Computed properties of Rb4PdPtH4 (Cmmm)

Rb4PdPtH4 was built from Cs2PdH2 (I4/mmm; itself a constructed crystal) by replacing 50% of the Pd by Pt in an ordered pattern, then replacing Cs by Rb.

Method
The geometry is from r2SCAN (our DFT code, 500 eV cutoff) under symmetry constraints. Single-point runs followed with the hybrid HSE06 (VASP). Values from PBEsol (our DFT code) follow a separate relaxation.

Computing times, on virtual CPUs of a shared AMD EPYC server
Method | k-points | One run
r2SCAN (our DFT code) | 5×4×5 | 60 s on 1 CPU
r2SCAN (VASP) | 5×4×5 | not given
PBEsol (our DFT code) | 5×4×5 | 32 s on 1 CPU
r2SCAN+SOC (our DFT code) | 5×4×5 | 61 s on 2 CPUs
mBEEF (VASP) | 5×4×5 | not given
SCAN0 (VASP) | 3×2×3 | not given
HSE06 (VASP) | 6×6×6 | not given
One run is the wall time to compute the 10-atom cell from scratch, at fixed geometry with those k-points, plus any analysis of its bands, orbitals and charges, which differs between methods. HSE06 (VASP) takes its exact exchange from every second k-point along each axis.

Spin-orbit coupling is left out of the properties listed below, though the crystal holds Pt.

Structure
The crystal is orthorhombic, Cmmm (No. 65), with a = 6.082 Å, b = 12.672 Å, c = 6.083 Å. Its sites are H 4i (0, 0.1314, 0), 4j (0, 0.3665, 1/2); Pt 2a (0, 0, 0); Pd 2c (0, 1/2, 1/2); Rb 4i (0, 0.3657, 0), 4j (0, 0.1341, 1/2).

Stability
At 0 K, PBEsol finds no imaginary vibration at the zone centre.

Properties
Property | Method and value
Band gap (eV) | r2SCAN gives 1.31, HSE06 gives 1.78, PBEsol gives 0.97
Formation energy (eV/atom) | r2SCAN gives −0.332, PBEsol gives −0.243
Volume per atom (Å³) | r2SCAN gives 23.44, PBEsol gives 22.59
Bulk modulus (GPa) | PBEsol gives 17
Harmonic-mean electron mass (m_e) | r2SCAN gives 0.358, PBEsol gives 0.315
Harmonic-mean hole mass (m_e) | r2SCAN gives 0.70, PBEsol gives 0.55

In r2SCAN the gap is nearly direct; the valence edge is mainly Pd d and Pt d. SCAN0 typically makes a semiconductor's gap 0.7 eV too wide. The hybrid SCAN0 in the program VASP disagrees on the band gap, giving 2.60 eV.